Relaxed surfaces of Dy3Pt7Ge4 (C2/m)

Miller indices refer to the conventional cell with roughly a = 15.7 Å, b = 4.1 Å, c = 9.6 Å, beta = 124.8°. A slab's termination, or an adsorbate's site, needn't be the most stable one. Unless it was free, the lattice is the bulk crystal's, which may come from another functional.

A (31-4) slab (18 Dy, 24 Ge and 42 Pt atoms), relaxed in r2SCAN with the first 36 atoms held:
84
Lattice="9.9097 0 0 4.3814 12.2612 0 0 0 27.7029" pbc="T T F"
Pt 7.783 2.079 11.745
Ge 8.365 11.504 11.744
Ge 9.599 0.304 11.819
Dy 4.3 2.373 11.882
Ge 8.911 4.443 11.946
Pt 11.446 8.504 11.882
Pt 10.728 2.668 12.019
Ge 4.617 5.505 12.021
Pt 6.553 7.087 12.265
Dy 11.583 5.613 12.592
Pt 3.903 10.209 12.803
Pt 6.581 4.327 12.999
Dy 8.811 8.923 13.21
Pt 3.931 7.449 13.538
Ge 5.867 9.032 13.782
Pt 9.666 11.869 13.783
Pt 8.948 6.032 13.92
Ge 11.483 10.094 13.856
Dy 6.184 12.163 13.92
Ge 6.413 1.971 13.984
Pt 8.23 0.196 14.057
Ge 2.12 3.033 14.058
Pt 4.056 4.615 14.302
Dy 9.085 3.141 14.63
Pt 11.315 7.737 14.841
Pt 4.083 1.856 15.037
Dy 6.313 6.451 15.248
Pt 11.343 4.977 15.575
Ge 3.369 6.56 15.82
Pt 7.169 9.397 15.821
Ge 8.985 7.622 15.894
Pt 6.45 3.56 15.958
Dy 3.686 9.691 15.958
Ge 8.297 11.76 16.021
Ge 9.532 0.561 16.096
Pt 10.114 9.985 16.095
Ge 4.566 5.088 7.782
Ge 3.553 9.687 7.849
Ge 9.699 10.892 7.85
Pt 3.309 7.232 8.039
Dy 9.101 6.807 8.134
Pt 6.186 6.837 8.228
Pt 12 11.657 8.281
Pt 11.097 8.935 8.522
Dy 6.822 10.672 8.644
Pt 4.565 2.9 8.977
Ge 6.643 1.632 9.177
Dy 9.418 1.705 9.245
Pt 4.569 0.288 9.611
Ge 2.114 2.888 9.645
Pt 10.115 4.571 9.681
Pt 4.312 11.006 9.805
Dy 6.79 4.589 9.886
Ge 11.41 6.914 9.9
Ge 7.155 8.023 10.035
Pt 3.249 5.114 10.061
Pt 9.065 9.605 10.173
Dy 4.173 8.142 10.527
Pt 2.004 0.506 10.711
Dy 11.364 11.359 11.019
Pt 9.1 6.818 11.108
Pt 6.401 9.989 11.488
Pt 1.617 2.196 16.417
Dy 6.603 0.576 16.611
Pt 8.817 5.2 16.793
Pt 5.99 11.649 16.95
Dy 3.838 3.976 17.33
Pt 8.91 2.508 17.629
Pt 4.734 6.785 17.783
Dy 11.179 7.238 17.83
Pt 7.576 7.459 17.928
Pt 3.944 1.11 18.022
Ge 10.799 4.156 18.012
Ge 6.627 5.101 18.087
Ge 5.814 9.091 18.088
Pt 13.216 11.908 18.332
Ge 11.147 10.155 18.495
Pt 6.18 2.705 18.572
Pt 3.405 9.101 18.586
Dy 8.249 10.538 18.77
Dy 1.298 1.255 19.138
Pt 6.105 0.098 19.293
Ge 8.052 1.575 19.81
Pt 5.615 10.833 19.769

A (51-3) slab (15 Dy, 20 Ge and 35 Pt atoms), relaxed in r2SCAN with the first 24 atoms held:
70
Lattice="8.3981 0 0 -0.2579 12.8116 0 0 0 26.6685" pbc="T T F"
Pt 3.288 6.148 11.28
Pt 7.011 9.749 11.446
Dy 4.056 1.101 11.457
Pt 4.356 8.766 11.68
Ge 4.937 11.224 12.095
Dy 6.433 6.4 12.272
Ge 7.93 1.576 12.449
Pt 0.113 4.034 12.864
Pt 5.856 3.051 13.098
Dy 0.412 11.7 13.088
Pt 1.181 6.653 13.264
Ge -0.175 8.767 13.33
Pt 1.872 1.594 13.423
Ge 3.661 7.234 13.515
Pt 2.305 9.348 13.581
Pt 6.286 0.138 13.747
Dy 3.074 4.301 13.758
Pt 3.373 11.966 13.981
Ge 4.212 1.613 14.396
Dy 5.451 9.6 14.573
Ge 6.948 4.776 14.75
Pt 7.529 7.234 15.165
Dy 8.086 2.088 15.389
Pt 4.874 6.251 15.399
Ge 1.292 8.164 7.791
Dy 0.112 12.786 7.917
Ge 1.984 2.42 8.485
Pt 1.929 10.519 8.533
Ge 5.846 0.823 8.568
Dy 2.569 5.363 8.607
Pt 7.72 9.438 8.706
Pt 3.329 0.264 8.78
Pt 3.521 8.073 8.91
Pt 4.452 2.808 9.091
Pt 8.189 6.597 9.145
Dy 4.843 10.75 9.123
Pt 5.598 5.568 9.561
Ge 5.934 8.003 9.57
Dy 7.434 3.254 9.926
Ge 0.204 11.228 10.231
Pt 1.034 0.965 10.472
Dy 1.434 8.527 10.806
Pt 6.54 12.69 10.802
Pt 2.149 3.447 10.899
Ge 0.828 5.546 11.023
Ge 4.644 4.037 11.197
Pt 2.613 11.228 11.17
Pt 0.198 9.85 15.554
Ge 7.259 11.981 15.644
Pt 0.873 4.729 15.715
Ge 2.641 10.471 15.808
Pt 1.347 12.609 15.857
Dy 2.071 7.429 16.046
Pt 5.406 3.34 16.052
Pt 2.697 2.34 16.285
Dy 4.453 12.77 16.903
Ge 3.424 4.606 17.045
Ge 5.961 8.109 17.244
Pt 6.333 10.513 17.319
Dy 6.992 5.386 17.704
Pt 3.714 9.516 17.694
Pt 7.751 0.38 17.783
Pt 0.462 3.052 17.944
Pt -0.047 8.038 17.927
Pt 4.146 6.731 18.081
Ge 1.793 0.917 18.197
Ge 6.481 2.429 18.151
Pt 1.497 5.676 18.214
Dy 0.961 10.722 18.229
Ge 2.194 7.962 19.072

A (11-2) slab (12 Dy, 16 Ge and 28 Pt atoms), relaxed in r2SCAN with the first 22 atoms held:
56
Lattice="8.0746 0 0 -0.7535 10.147 0 0 0 27.3771" pbc="T T F"
Pt 4.522 4.967 11.578
Pt 2.639 2.558 11.667
Dy 6.299 7.632 11.667
Pt 0.755 0.15 11.755
Ge 6.932 4.572 12.064
Pt 5.578 2.536 12.641
Dy 3.829 0.026 12.691
Pt 3.047 7.055 12.817
Ge 0.818 8.25 13.058
Ge 2.685 4.498 13.297
Pt 0.455 5.694 13.538
Pt 6.753 0.066 13.713
Dy 0.427 2.576 13.664
Ge 4.645 8.177 14.291
Pt 3.501 2.452 14.6
Pt 1.617 0.043 14.688
Dy 5.278 5.117 14.688
Pt 7.054 7.781 14.777
Ge 5.91 2.056 15.085
Pt 4.556 0.021 15.663
Dy 2.054 7.658 15.713
Pt 2.026 4.54 15.839
Pt 1.017 5.045 7.933
Ge 7.668 3.096 8.189
Ge 0.067 7.109 8.656
Pt 3.562 5.008 8.755
Pt 1.973 2.705 8.973
Pt 5.785 7.58 8.996
Dy 7.254 10.081 8.95
Dy 4.859 2.658 9.637
Pt 6.635 5.018 9.575
Pt 4.128 9.571 9.914
Ge 2.677 0.569 9.957
Ge 3.635 7.048 10.112
Pt 1.448 8.171 10.428
Pt 7.782 2.594 10.713
Dy 1.44 5.123 10.67
Ge 6.413 0.617 11.3
Ge -0.191 5.786 16.079
Ge 1.611 2.029 16.331
Pt 7.463 3.287 16.434
Dy 7.423 0 16.66
Pt 4.97 7.639 16.714
Dy 4.227 2.633 17.585
Pt 1.496 10.048 17.556
Ge 3.637 5.549 17.665
Pt 6.095 5.335 17.852
Pt -0.151 7.633 17.916
Ge 3.866 9.687 18.154
Pt 2.584 7.576 18.531
Dy 0.979 5 18.628
Pt 0.785 2.053 18.701
Ge 6.711 3.196 19.068
Pt 6.425 0.7 19.206
Dy 5.568 7.667 19.452
Ge -0.105 9.698 19.472
